Relaxed crystal structures

Ca4NiZn3 (Pmm2), relaxed in r2SCAN:
{"group": "Pmm2", "cell": {"a": 4.256, "b": 4.258, "c": 11.036}, "sites": [["Ca", "1a", 0, 0, 0], ["Ca", "1b", 0, 0.5, 0.3034], ["Ca", "1c", 0.5, 0, 0.5235], ["Ca", "1d", 0.5, 0.5, 0.7964], ["Ni", "1a", 0, 0, 0.7067], ["Zn", "1b", 0, 0.5, 0.604], ["Zn", "1c", 0.5, 0, 0.2187], ["Zn", "1d", 0.5, 0.5, 0.0915]]}

CaZn2 (P63/mmc), relaxed in PBEsol:
{"group": "P6_3/mmc", "cell": {"a": 5.487, "c": 8.736}, "sites": [["Ca", "4f", "1/3", "2/3", 0.058], ["Zn", "2a", 0, 0, 0], ["Zn", "6h", 0.8343, 0.6686, 0.25]]}

CaZnPb (P63/mmc), relaxed in r2SCAN:
{"group": "P6_3/mmc", "cell": {"a": 4.623, "c": 8.476}, "sites": [["Ca", "2a", 0, 0, 0], ["Zn", "2c", "1/3", "2/3", 0.25], ["Pb", "2d", "1/3", "2/3", 0.75]]}
